Relaxed structures from a DFT study of an adlayer of CH2CHCH2 on Si-terminated MnP-type RhSi(011) (axes b < a < c)

They can include metastable forms and reference structures, such as a clean host or a free molecule. Learned potentials proposed many of the starting structures, and made any amorphous part.

A slab (C30H50Rh48Si48), relaxed in rev-vdW-DF2 with the first 48 atoms held:
176
Lattice="13.2151 0 0 -5.5688 11.9845 0 0 0 25" pbc="T T F"
Si 12.645 1.027 6
Si 5.431 1.414 6
Si 7.949 4.023 6
Si 0.735 4.41 6
Si 3.253 7.019 6
Si 9.255 7.406 6
Si -1.443 10.016 6
Si 4.559 10.403 6
Rh 10.353 0.718 6.726
Rh 1.421 2.201 6.726
Rh 5.657 3.714 6.726
Rh 9.94 5.197 6.726
Rh 0.961 6.71 6.726
Rh 5.244 8.194 6.726
Rh -3.735 9.707 6.726
Rh 0.548 11.19 6.726
Rh 3.475 0.243 6.992
Rh 7.711 1.756 6.992
Rh -1.221 3.239 6.992
Rh 3.015 4.752 6.992
Rh 7.298 6.235 6.992
Rh -1.681 7.748 6.992
Rh 2.602 9.231 6.992
Rh 6.838 10.744 6.992
Si 3.701 2.543 7.718
Si 9.702 2.93 7.718
Si -0.995 5.539 7.718
Si 5.006 5.926 7.718
Si 7.524 8.535 7.718
Si 0.31 8.922 7.718
Si 2.828 11.531 7.718
Si -4.386 11.918 7.718
Si 0.161 2.173 8.795
Si 6.162 2.559 8.795
Si 8.68 5.169 8.795
Si 1.466 5.556 8.795
Si 3.984 8.165 8.795
Si -3.23 8.552 8.795
Si -0.712 11.161 8.795
Si 5.289 11.548 8.795
Rh 6.848 0.35 9.521
Rh 11.084 1.863 9.521
Rh 2.152 3.346 9.521
Rh 6.388 4.859 9.521
Rh -2.544 6.343 9.521
Rh 1.692 7.856 9.521
Rh 5.975 9.339 9.521
Rh -3.004 10.852 9.521
Rh 4.238 1.399 9.696
Rh 8.441 2.932 9.718
Rh 3.728 5.911 9.749
Rh 8.058 7.388 9.7
Rh -0.955 8.923 9.705
Rh 7.551 11.902 9.749
Rh -0.453 4.408 9.752
Rh 3.37 10.401 9.758
Si 1.941 1.078 10.436
Si 5.764 7.071 10.45
Si 9.144 0.71 10.526
Si 4.415 3.724 10.494
Si 10.489 4.051 10.496
Si -0.248 6.706 10.51
Si 8.23 9.711 10.497
Si 1.103 10.041 10.482
Si 0.951 3.404 11.645
Si 5.657 0.456 11.655
Si 11.581 0.825 11.694
Si 6.956 3.815 11.691
Si 9.47 6.449 11.669
Si 2.188 6.819 11.695
Si 4.753 9.402 11.666
Si -2.462 9.797 11.685
Rh 3.325 0.174 12.122
Rh 7.731 1.618 12.193
Rh 7.139 6.168 12.152
Rh -1.675 7.601 12.168
Rh -1.398 3.139 12.291
Rh 2.403 9.129 12.299
Rh 0.688 1.122 12.387
Rh 4.99 2.626 12.426
Rh 9.219 4.178 12.41
Rh 2.928 4.597 12.365
Rh 4.503 7.113 12.396
Rh 8.787 8.61 12.435
Rh -0.197 10.153 12.359
Rh 6.74 10.589 12.371
Rh 0.231 5.534 12.611
Rh 4.051 11.547 12.655
Si 9.888 2.002 13.339
Si 2.731 2.222 13.298
Si 5.328 4.922 13.302
Si -2.095 5.454 13.322
Si 0.446 8 13.328
Si 6.507 8.221 13.326
Si -4.092 10.928 13.259
Si 1.706 11.435 13.316
H 0.533 3.175 14.229
H 4.213 9.243 14.311
C 2.473 5.139 14.414
C 6.36 11.12 14.433
C 0.151 4.163 14.493
H 12.441 0.088 14.634
C 1.029 5.247 14.627
H 2.958 6.104 14.621
C 3.953 10.27 14.57
C 4.921 11.277 14.662
H 8.151 4.852 14.81
H 9.108 7.11 14.875
H -0.109 11.64 14.853
H -0.74 4.145 15.108
H 2.898 4.363 15.054
H -1.975 9.614 15.06
H 6.788 10.34 15.068
C 0.972 11.723 15.087
H 3.148 0.855 15.17
C 2.916 1.933 15.212
H 6.633 1.942 15.21
C 9.923 2.273 15.249
H 9.687 3.348 15.244
C 5.34 4.799 15.228
C -2.347 5.789 15.205
C 0.35 8.295 15.248
H 0.086 9.366 15.226
H 3.078 10.377 15.207
C -3.872 10.705 15.165
H 10.204 0.131 15.29
H 0.697 6.058 15.272
H 6.866 6.923 15.28
C 6.59 7.992 15.259
H -4.514 9.836 15.388
H 4.655 3.968 15.452
H 12.103 2.322 15.627
H 3.849 2.408 15.556
H 4.785 5.69 15.575
H -1.362 6.008 15.647
C 9.913 6.879 15.584
H 7.476 8.527 15.636
C -2.499 10.382 15.639
H 9.048 1.787 15.705
H 10.546 4.848 15.682
H -0.53 7.784 15.668
H 2.483 8.547 15.739
H -4.296 11.557 15.719
C 6.752 1.024 15.803
C 7.807 4.687 15.839
H 1.205 10.882 15.76
H 0.877 1.642 15.984
H 4.521 7.676 15.954
C 11.146 2.042 16.071
C 6.513 4.633 16.136
C 1.551 8.111 16.108
C 1.819 2.167 16.186
C 5.451 8.208 16.189
H 8.562 4.592 16.62
C -3.237 7.536 16.745
C -1.921 10.901 16.729
H 9.252 8.3 17.024
C 7.039 1.121 17.107
H -0.927 10.587 17.053
H 6.233 4.481 17.188
C 11.154 1.51 17.3
C 1.892 2.938 17.278
C 1.581 7.455 17.276
C 5.484 8.966 17.291
H -2.424 11.654 17.342
H 2.805 3.484 17.533
H -2.446 7.332 17.474
H 7.164 2.091 17.59
H 6.381 9.523 17.576
H 7.167 0.23 17.73
H 0.686 6.986 17.695
H 10.232 1.192 17.793
H 12.087 1.364 17.849
H 2.505 7.357 17.849
H 1.04 3.057 17.949
H 4.613 9.067 17.941

A slab (C30H50Rh48Si48), relaxed in rev-vdW-DF2 with the first 48 atoms held:
176
Lattice="13.2151 0 0 -5.5688 11.9845 0 0 0 25" pbc="T T F"
Si 12.645 1.027 6
Si 5.431 1.414 6
Si 7.949 4.023 6
Si 0.735 4.41 6
Si 3.253 7.019 6
Si 9.255 7.406 6
Si -1.443 10.016 6
Si 4.559 10.403 6
Rh 10.353 0.718 6.726
Rh 1.421 2.201 6.726
Rh 5.657 3.714 6.726
Rh 9.94 5.197 6.726
Rh 0.961 6.71 6.726
Rh 5.244 8.194 6.726
Rh -3.735 9.707 6.726
Rh 0.548 11.19 6.726
Rh 3.475 0.243 6.992
Rh 7.711 1.756 6.992
Rh -1.221 3.239 6.992
Rh 3.015 4.752 6.992
Rh 7.298 6.235 6.992
Rh -1.681 7.748 6.992
Rh 2.602 9.231 6.992
Rh 6.838 10.744 6.992
Si 3.701 2.543 7.718
Si 9.702 2.93 7.718
Si -0.995 5.539 7.718
Si 5.006 5.926 7.718
Si 7.524 8.535 7.718
Si 0.31 8.922 7.718
Si 2.828 11.531 7.718
Si -4.386 11.918 7.718
Si 0.161 2.173 8.795
Si 6.162 2.559 8.795
Si 8.68 5.169 8.795
Si 1.466 5.556 8.795
Si 3.984 8.165 8.795
Si -3.23 8.552 8.795
Si -0.712 11.161 8.795
Si 5.289 11.548 8.795
Rh 6.848 0.35 9.521
Rh 11.084 1.863 9.521
Rh 2.152 3.346 9.521
Rh 6.388 4.859 9.521
Rh -2.544 6.343 9.521
Rh 1.692 7.856 9.521
Rh 5.975 9.339 9.521
Rh -3.004 10.852 9.521
Rh 8.43 2.916 9.738
Rh -0.455 4.388 9.712
Rh 3.732 5.928 9.71
Rh 8.063 7.388 9.71
Rh -0.957 8.931 9.705
Rh 3.371 10.408 9.746
Rh 7.551 11.906 9.735
Rh 4.264 1.441 9.762
Si 1.961 1.078 10.443
Si 5.777 7.068 10.448
Si 4.428 3.747 10.476
Si 10.48 4.066 10.465
Si -0.273 6.716 10.457
Si 8.236 9.714 10.48
Si 1.09 10.049 10.481
Si 9.13 0.701 10.566
Si 4.777 9.409 11.647
Si 5.655 0.383 11.684
Si 11.572 0.807 11.696
Si 0.952 3.39 11.694
Si 6.921 3.788 11.71
Si 9.478 6.415 11.72
Si 2.233 6.782 11.725
Si -2.436 9.802 11.691
Rh 3.309 0.183 12.184
Rh -1.4 3.155 12.212
Rh 3.034 4.551 12.185
Rh 7.129 6.137 12.171
Rh -1.679 7.575 12.158
Rh 2.426 9.119 12.224
Rh 0.656 1.091 12.341
Rh 7.715 1.554 12.271
Rh 6.77 10.587 12.348
Rh 9.189 4.136 12.376
Rh 0.284 5.566 12.393
Rh 4.515 7.129 12.375
Rh 8.812 8.604 12.402
Rh -0.188 10.095 12.406
Rh 5.002 2.54 12.557
Rh 4.084 11.522 12.686
Si 9.899 2.005 13.335
Si 2.63 2.315 13.298
Si 5.205 4.974 13.319
Si -1.994 5.333 13.27
Si 0.492 7.898 13.283
Si 6.55 8.243 13.289
Si -4.079 10.921 13.252
Si 1.778 11.234 13.373
H 4.439 9.169 14.21
H 6.701 1.56 14.256
C 6.451 11.15 14.404
C 5.92 2.32 14.495
H 12.475 0.149 14.589
C 4.119 10.152 14.556
C 5.012 11.217 14.682
H 0.798 1.979 14.832
H 6.46 3.19 14.867
H 9.403 7.16 14.94
H 1.235 4.538 14.976
H -1.721 10.016 14.982
H 6.939 10.403 15.034
H 4.361 0.92 15.112
C 1.798 2.41 15.052
H 7.844 4.835 15.113
C 5.026 5.174 15.226
C -2.322 5.551 15.158
H 6.963 6.995 15.238
C 0.543 7.633 15.189
C 6.782 8.08 15.2
H 3.251 10.123 15.205
C -3.805 10.757 15.154
C 1.227 11.199 15.241
H 0.167 11.493 15.18
C 9.923 2.26 15.253
H 9.361 3.207 15.347
H 4.548 6.174 15.286
H -0.022 6.692 15.293
H 2.6 6.853 15.307
H 10.265 0.026 15.354
H -1.247 3.079 15.386
H 10.233 4.716 15.424
H 7.76 8.528 15.434
H -4.366 9.854 15.449
C 4.953 1.776 15.452
H 4.213 4.482 15.514
H 1.232 10.128 15.496
C -2.993 6.813 15.583
C -2.398 10.589 15.63
H 2.293 1.719 15.75
C 1.604 3.755 15.658
H -1.392 5.38 15.729
H -0.068 8.404 15.69
H -4.289 11.6 15.676
H 9.306 1.51 15.763
C 1.866 7.462 15.85
C 11.278 2.375 15.866
C 7.408 4.95 16.114
H 4.79 8.041 16.146
C 7.467 0.01 16.308
H 7.333 1.093 16.251
C 6.094 5.122 16.277
C 5.806 8.429 16.264
C 4.805 2.172 16.728
C -2.713 7.483 16.704
C -1.963 11.019 16.818
C 11.72 1.676 16.919
C 1.829 4.064 16.941
H 8.099 4.965 16.96
H -3.271 8.371 17
C 2.174 7.935 17.063
H 5.394 2.98 17.161
H -0.941 10.851 17.16
H -0.482 1.821 17.299
H 1.662 5.072 17.322
H 5.72 5.279 17.299
C 2.596 11.507 17.342
H 11.09 0.946 17.435
H 4.109 1.654 17.39
H -1.909 7.163 17.374
C 6.083 9.145 17.36
H 3.139 7.736 17.534
H 7.078 9.563 17.537
H 2.762 10.437 17.48
H -2.628 11.559 17.5
H 2.198 3.316 17.647
H 1.451 8.516 17.643
H 8.602 0.191 18.086
H 5.321 9.348 18.116

A slab (C33H55Rh48Si48), relaxed in rev-vdW-DF2 with the first 48 atoms held:
184
Lattice="13.2151 0 0 -5.5688 11.9845 0 0 0 25" pbc="T T F"
Si 12.645 1.027 6
Si 5.431 1.414 6
Si 7.949 4.023 6
Si 0.735 4.41 6
Si 3.253 7.019 6
Si 9.255 7.406 6
Si -1.443 10.016 6
Si 4.559 10.403 6
Rh 10.353 0.718 6.726
Rh 1.421 2.201 6.726
Rh 5.657 3.714 6.726
Rh 9.94 5.197 6.726
Rh 0.961 6.71 6.726
Rh 5.244 8.194 6.726
Rh -3.735 9.707 6.726
Rh 0.548 11.19 6.726
Rh 3.475 0.243 6.992
Rh 7.711 1.756 6.992
Rh -1.221 3.239 6.992
Rh 3.015 4.752 6.992
Rh 7.298 6.235 6.992
Rh -1.681 7.748 6.992
Rh 2.602 9.231 6.992
Rh 6.838 10.744 6.992
Si 3.701 2.543 7.718
Si 9.702 2.93 7.718
Si -0.995 5.539 7.718
Si 5.006 5.926 7.718
Si 7.524 8.535 7.718
Si 0.31 8.922 7.718
Si 2.828 11.531 7.718
Si -4.386 11.918 7.718
Si 0.161 2.173 8.795
Si 6.162 2.559 8.795
Si 8.68 5.169 8.795
Si 1.466 5.556 8.795
Si 3.984 8.165 8.795
Si -3.23 8.552 8.795
Si -0.712 11.161 8.795
Si 5.289 11.548 8.795
Rh 6.848 0.35 9.521
Rh 11.084 1.863 9.521
Rh 2.152 3.346 9.521
Rh 6.388 4.859 9.521
Rh -2.544 6.343 9.521
Rh 1.692 7.856 9.521
Rh 5.975 9.339 9.521
Rh -3.004 10.852 9.521
Rh -0.455 4.406 9.747
Rh 8.055 7.388 9.705
Rh -0.951 8.927 9.706
Rh 7.553 11.902 9.732
Rh 4.262 1.448 9.76
Rh 8.434 2.917 9.755
Rh 3.728 5.906 9.754
Rh 3.368 10.407 9.761
Si 1.959 1.068 10.426
Si 4.432 3.738 10.525
Si 10.496 4.044 10.492
Si -0.25 6.713 10.482
Si 5.769 7.068 10.451
Si 8.237 9.711 10.479
Si 1.099 10.04 10.489
Si 9.127 0.707 10.563
Si 0.948 3.354 11.601
Si 5.664 0.392 11.676
Si 11.577 0.817 11.66
Si 6.935 3.813 11.672
Si 9.448 6.44 11.66
Si 2.181 6.769 11.69
Si 4.757 9.401 11.652
Si -2.438 9.784 11.678
Rh 3.324 0.156 12.144
Rh -1.684 7.578 12.145
Rh 7.125 6.154 12.175
Rh 0.675 1.081 12.35
Rh 7.706 1.59 12.305
Rh -1.398 3.119 12.306
Rh 2.405 9.082 12.263
Rh 6.767 10.591 12.327
Rh 9.2 4.162 12.391
Rh 2.917 4.547 12.354
Rh 4.489 7.114 12.379
Rh 8.797 8.603 12.412
Rh -0.186 10.116 12.399
Rh 0.203 5.483 12.539
Rh 5.026 2.551 12.573
Rh 4.089 11.536 12.654
Si -4.063 10.903 13.243
Si 2.655 2.181 13.336
Si 5.278 4.993 13.334
Si -2.122 5.45 13.284
Si 0.433 7.923 13.318
Si 6.518 8.257 13.297
Si 9.916 2.02 13.355
Si 1.81 11.229 13.362
H 0.419 2.996 14.088
H 7.055 1.636 14.155
H 4.477 9.249 14.221
C 0.006 3.971 14.344
C 6.224 2.388 14.383
C 2.321 5.038 14.382
C 6.488 11.226 14.366
H 12.519 0.233 14.515
C 4.159 10.238 14.543
C 0.869 5.067 14.552
H 2.733 6.03 14.599
C 5.049 11.309 14.633
H 6.755 3.287 14.696
H 9.216 7.234 14.882
H -1.736 9.912 14.947
H -0.889 3.915 14.951
H 2.789 4.301 15.038
H 8.022 4.986 15.028
H 6.97 10.502 15.027
H 4.779 0.958 15.142
C -3.791 10.664 15.143
C -2.446 5.681 15.174
H 0.494 5.819 15.241
C 6.659 8.145 15.226
H 3.314 10.239 15.219
C 1.301 11.164 15.235
H 0.235 11.434 15.196
H 10.308 0.131 15.29
H 2.808 0.959 15.333
C 2.457 2.002 15.264
C 9.646 2.246 15.282
H 9.101 3.206 15.287
C 5.2 5.119 15.266
H 6.932 7.082 15.294
C 0.33 8.003 15.258
C 5.415 1.79 15.445
H 4.589 6.027 15.428
H -0.065 9.02 15.409
H -4.296 9.707 15.353
H 1.311 10.082 15.376
H 8.904 1.484 15.543
H 10.201 4.793 15.49
H 7.574 8.684 15.513
H 4.536 4.299 15.587
C 10.006 6.904 15.569
H -0.484 7.357 15.612
C -2.379 10.518 15.596
H 3.25 2.599 15.728
H -1.502 5.647 15.743
H 2.475 8.31 15.673
H -4.314 11.432 15.733
H 0.359 1.526 15.827
C 7.626 5.045 16.049
C 1.236 2.126 16.101
C 1.575 7.816 16.059
H 4.636 7.93 16.092
C 5.607 8.418 16.239
C 10.726 2.281 16.31
H 11.406 3.136 16.288
C 6.316 5.144 16.262
C 1.928 11.764 16.45
H 7.533 0.865 16.52
C 5.422 2.129 16.748
C -3.017 7.56 16.716
C -1.897 11.008 16.744
H 8.344 5.08 16.87
H -3.623 8.42 17.004
H 6.068 2.911 17.144
H -0.869 10.832 17.066
C 1.168 2.88 17.207
C 1.686 7.093 17.18
C 10.909 1.385 17.29
H 5.972 5.261 17.3
C 5.773 9.169 17.335
H 10.269 0.507 17.404
H -2.24 7.257 17.425
H -2.53 11.597 17.416
H 4.791 1.588 17.457
H 2.013 3.497 17.526
H 6.718 9.681 17.54
H 2.281 9.967 17.546
C 2.342 11.058 17.511
H 0.832 6.561 17.61
H 2.639 7 17.706
H 0.269 2.918 17.823
H 11.715 1.502 18.015
H 4.967 9.309 18.058
H 2.739 11.559 18.396

A slab (C33H55Rh48Si48), relaxed in rev-vdW-DF2 with the first 48 atoms held:
184
Lattice="13.2151 0 0 -5.5688 11.9845 0 0 0 25" pbc="T T F"
Si 12.645 1.027 6
Si 5.431 1.414 6
Si 7.949 4.023 6
Si 0.735 4.41 6
Si 3.253 7.019 6
Si 9.255 7.406 6
Si -1.443 10.016 6
Si 4.559 10.403 6
Rh 10.353 0.718 6.726
Rh 1.421 2.201 6.726
Rh 5.657 3.714 6.726
Rh 9.94 5.197 6.726
Rh 0.961 6.71 6.726
Rh 5.244 8.194 6.726
Rh -3.735 9.707 6.726
Rh 0.548 11.19 6.726
Rh 3.475 0.243 6.992
Rh 7.711 1.756 6.992
Rh -1.221 3.239 6.992
Rh 3.015 4.752 6.992
Rh 7.298 6.235 6.992
Rh -1.681 7.748 6.992
Rh 2.602 9.231 6.992
Rh 6.838 10.744 6.992
Si 3.701 2.543 7.718
Si 9.702 2.93 7.718
Si -0.995 5.539 7.718
Si 5.006 5.926 7.718
Si 7.524 8.535 7.718
Si 0.31 8.922 7.718
Si 2.828 11.531 7.718
Si -4.386 11.918 7.718
Si 0.161 2.173 8.795
Si 6.162 2.559 8.795
Si 8.68 5.169 8.795
Si 1.466 5.556 8.795
Si 3.984 8.165 8.795
Si -3.23 8.552 8.795
Si -0.712 11.161 8.795
Si 5.289 11.548 8.795
Rh 6.848 0.35 9.521
Rh 11.084 1.863 9.521
Rh 2.152 3.346 9.521
Rh 6.388 4.859 9.521
Rh -2.544 6.343 9.521
Rh 1.692 7.856 9.521
Rh 5.975 9.339 9.521
Rh -3.004 10.852 9.521
Rh -0.455 4.406 9.747
Rh 8.055 7.388 9.705
Rh -0.951 8.927 9.706
Rh 7.553 11.902 9.732
Rh 4.262 1.448 9.76
Rh 8.434 2.917 9.755
Rh 3.728 5.906 9.755
Rh 3.368 10.407 9.761
Si 1.959 1.068 10.427
Si 4.432 3.738 10.525
Si 10.496 4.044 10.492
Si -0.249 6.713 10.482
Si 5.769 7.068 10.451
Si 8.237 9.711 10.479
Si 1.098 10.04 10.489
Si 9.127 0.707 10.564
Si 0.948 3.353 11.601
Si 5.665 0.392 11.677
Si 11.578 0.816 11.66
Si 6.935 3.813 11.672
Si 9.449 6.439 11.66
Si 2.181 6.768 11.69
Si 4.758 9.401 11.652
Si -2.437 9.784 11.677
Rh 3.325 0.156 12.144
Rh -1.683 7.577 12.145
Rh 7.126 6.154 12.175
Rh 0.676 1.08 12.35
Rh 7.707 1.59 12.306
Rh -1.397 3.118 12.306
Rh 2.406 9.082 12.263
Rh 6.768 10.591 12.327
Rh 9.201 4.161 12.391
Rh 2.917 4.546 12.354
Rh 4.49 7.114 12.379
Rh 8.798 8.602 12.412
Rh -0.185 10.116 12.4
Rh 0.204 5.482 12.539
Rh 5.026 2.551 12.573
Rh 4.09 11.535 12.655
Si -4.062 10.902 13.243
Si 2.656 2.181 13.336
Si 5.278 4.992 13.334
Si -2.121 5.45 13.284
Si 0.434 7.922 13.318
Si 6.519 8.257 13.296
Si 9.916 2.02 13.356
Si 1.811 11.229 13.362
H 0.42 2.994 14.089
H 7.059 1.638 14.156
H 4.481 9.248 14.221
C 0.005 3.968 14.343
C 6.225 2.388 14.382
C 2.321 5.036 14.381
C 6.491 11.226 14.366
H 12.522 0.233 14.515
C 4.163 10.237 14.543
C 0.868 5.065 14.551
H 2.732 6.028 14.598
C 5.052 11.309 14.633
H 6.755 3.287 14.696
H -0.89 3.911 14.949
H 9.216 7.23 14.883
H -1.733 9.91 14.945
H 2.788 4.299 15.037
H 8.023 4.984 15.027
H 6.974 10.502 15.027
H 4.782 0.955 15.142
C -3.788 10.664 15.142
C -2.444 5.679 15.174
H 0.494 5.817 15.24
C 6.662 8.145 15.224
H 3.317 10.238 15.218
C 1.305 11.162 15.236
H 0.239 11.431 15.2
H 10.311 0.131 15.289
H 2.811 0.958 15.333
C 2.46 2.002 15.264
C 9.649 2.244 15.285
H 9.101 3.203 15.292
C 5.201 5.12 15.265
H 6.933 7.081 15.293
C 0.335 8.001 15.258
C 5.418 1.788 15.444
H 4.592 6.03 15.426
H -0.06 9.018 15.411
H -4.295 9.708 15.354
H 1.317 10.08 15.377
H 8.909 1.48 15.546
H 10.204 4.791 15.488
H 7.579 8.681 15.509
H 4.535 4.302 15.588
C -3.208 6.901 15.569
H -0.478 7.355 15.614
C -2.376 10.517 15.594
H 3.254 2.598 15.727
H -1.5 5.645 15.742
H 2.481 8.308 15.668
H -4.309 11.433 15.732
H 0.363 1.526 15.833
C 7.627 5.043 16.049
C 1.24 2.127 16.102
C 1.582 7.814 16.056
H 4.642 7.935 16.098
C 5.615 8.421 16.241
C 10.73 2.281 16.311
H 11.403 3.142 16.294
C 6.317 5.144 16.262
H 7.533 0.865 16.523
C 1.934 11.763 16.451
C 5.424 2.128 16.747
C -3.014 7.559 16.716
C -1.894 11.004 16.744
H 8.345 5.078 16.87
H -3.621 8.417 17.004
H 6.069 2.911 17.142
H -0.865 10.827 17.066
C 1.173 2.885 17.206
C 1.696 7.09 17.176
C 10.922 1.381 17.286
H 5.973 5.262 17.299
C 5.787 9.172 17.336
H 10.29 0.497 17.397
H -2.236 7.256 17.424
H -2.526 11.593 17.416
H 4.794 1.587 17.456
H 2.018 3.505 17.521
H 6.734 9.682 17.536
H 2.302 9.967 17.541
C 2.356 11.058 17.509
H 0.844 6.557 17.607
H 2.651 6.996 17.698
H 0.274 2.925 17.823
H 11.729 1.501 18.01
H 4.985 9.315 18.062
H 2.754 11.56 18.393

A slab (C33H55Rh48Si48), relaxed in rev-vdW-DF2 with the first 48 atoms held:
184
Lattice="13.2151 0 0 -5.5688 11.9845 0 0 0 25" pbc="T T F"
Si 12.645 1.027 6
Si 5.431 1.414 6
Si 7.949 4.023 6
Si 0.735 4.41 6
Si 3.253 7.019 6
Si 9.255 7.406 6
Si -1.443 10.016 6
Si 4.559 10.403 6
Rh 10.353 0.718 6.726
Rh 1.421 2.201 6.726
Rh 5.657 3.714 6.726
Rh 9.94 5.197 6.726
Rh 0.961 6.71 6.726
Rh 5.244 8.194 6.726
Rh -3.735 9.707 6.726
Rh 0.548 11.19 6.726
Rh 3.475 0.243 6.992
Rh 7.711 1.756 6.992
Rh -1.221 3.239 6.992
Rh 3.015 4.752 6.992
Rh 7.298 6.235 6.992
Rh -1.681 7.748 6.992
Rh 2.602 9.231 6.992
Rh 6.838 10.744 6.992
Si 3.701 2.543 7.718
Si 9.702 2.93 7.718
Si -0.995 5.539 7.718
Si 5.006 5.926 7.718
Si 7.524 8.535 7.718
Si 0.31 8.922 7.718
Si 2.828 11.531 7.718
Si -4.386 11.918 7.718
Si 0.161 2.173 8.795
Si 6.162 2.559 8.795
Si 8.68 5.169 8.795
Si 1.466 5.556 8.795
Si 3.984 8.165 8.795
Si -3.23 8.552 8.795
Si -0.712 11.161 8.795
Si 5.289 11.548 8.795
Rh 6.848 0.35 9.521
Rh 11.084 1.863 9.521
Rh 2.152 3.346 9.521
Rh 6.388 4.859 9.521
Rh -2.544 6.343 9.521
Rh 1.692 7.856 9.521
Rh 5.975 9.339 9.521
Rh -3.004 10.852 9.521
Rh 8.054 7.385 9.709
Rh -0.955 8.931 9.701
Rh 7.555 11.908 9.736
Rh 4.261 1.446 9.757
Rh 8.434 2.913 9.757
Rh -0.455 4.401 9.754
Rh 3.73 5.904 9.752
Rh 3.369 10.407 9.758
Si 1.96 1.067 10.427
Si -0.269 6.734 10.435
Si 4.428 3.734 10.524
Si 10.502 4.044 10.493
Si 5.769 7.066 10.454
Si 8.233 9.715 10.476
Si 1.096 10.042 10.49
Si 9.139 0.703 10.577
Si 0.942 3.329 11.607
Si 4.766 9.407 11.649
Si 5.669 0.37 11.675
Si 11.588 0.846 11.687
Si 6.928 3.803 11.67
Si 9.44 6.421 11.664
Si 2.191 6.763 11.688
Si -2.433 9.766 11.673
Rh 3.332 0.129 12.126
Rh -1.689 7.56 12.13
Rh 7.114 6.134 12.182
Rh 2.417 9.083 12.246
Rh 7.698 1.578 12.31
Rh 2.9 4.515 12.321
Rh 6.771 10.596 12.338
Rh 0.689 1.065 12.364
Rh -1.331 3.158 12.427
Rh 9.196 4.134 12.375
Rh 0.231 5.504 12.426
Rh 4.487 7.109 12.379
Rh 8.795 8.588 12.397
Rh -0.18 10.094 12.408
Rh 5.025 2.532 12.565
Rh 4.094 11.537 12.676
Si -4.05 10.879 13.241
Si 2.672 2.129 13.334
Si 5.217 4.979 13.324
Si -2.105 5.426 13.261
Si 0.447 7.883 13.295
Si 6.525 8.254 13.287
Si 9.917 2.026 13.37
Si 1.813 11.204 13.376
H 7.102 1.681 14.131
H 4.515 9.215 14.177
H 0.286 2.615 14.345
C 2.009 4.831 14.344
C 6.236 2.405 14.361
C -0.257 3.558 14.406
C 6.492 11.215 14.384
H 12.514 0.226 14.532
C 0.553 4.757 14.469
C 4.181 10.188 14.53
H 2.362 5.83 14.608
H 6.74 3.322 14.672
C 5.051 11.269 14.665
H 2.53 4.086 14.945
H 9.24 7.235 14.88
H -1.697 9.844 14.929
H 6.992 10.494 15.037
H 4.879 0.906 15.136
H -1.083 3.518 15.118
C -2.524 5.589 15.136
H 0.131 5.55 15.084
C -3.752 10.598 15.134
H 7.848 5.037 15.151
C 5.016 5.1 15.244
C 0.359 7.874 15.234
C 6.679 8.131 15.209
H 3.332 10.147 15.197
H 2.915 0.876 15.3
C 2.544 1.914 15.268
C 9.577 2.208 15.279
H 10.021 4.735 15.318
H 6.96 7.069 15.262
H -4.25 9.633 15.324
C 1.337 11.093 15.261
H 0.27 11.352 15.259
H 10.288 0.044 15.37
H 8.902 1.355 15.443
C 5.485 1.76 15.438
H 8.931 3.097 15.385
H 4.367 5.992 15.355
H -0.025 8.886 15.44
H 1.364 10.006 15.382
H 4.35 4.264 15.518
H 7.589 8.674 15.5
C 10.004 6.841 15.563
H -0.46 7.217 15.556
C -2.34 10.447 15.582
H 3.356 2.52 15.688
H 2.503 8.148 15.676
H -4.275 11.347 15.748
H -1.651 5.41 15.782
H 0.542 1.331 16.028
C 1.598 7.639 16.031
C 7.397 5.108 16.148
H 4.66 7.894 16.078
C 1.388 2.01 16.195
C 5.632 8.376 16.233
H 11.428 1.471 16.266
C 6.074 5.165 16.299
C 10.614 2.2 16.355
C 2.008 11.693 16.454
H 7.555 0.792 16.552
C 5.504 2.083 16.745
C -2.989 7.458 16.728
C -1.859 10.924 16.738
H 8.076 5.197 16.997
H -3.54 8.348 17.029
H 6.116 2.892 17.137
C 1.692 6.867 17.12
H -0.833 10.737 17.062
C 1.35 2.814 17.267
H 5.678 5.284 17.318
C 10.586 2.975 17.446
H -2.235 7.091 17.431
C 5.811 9.092 17.35
H -2.49 11.51 17.413
H 4.912 1.504 17.457
H 2.17 3.503 17.489
H 0.831 6.318 17.512
H 2.553 9.898 17.47
C 2.545 10.991 17.461
H 9.802 3.719 17.603
H 6.762 9.59 17.562
H 2.639 6.745 17.651
H 0.498 2.821 17.947
H 5.015 9.215 18.085
H 11.348 2.891 18.222
H 2.989 11.496 18.32
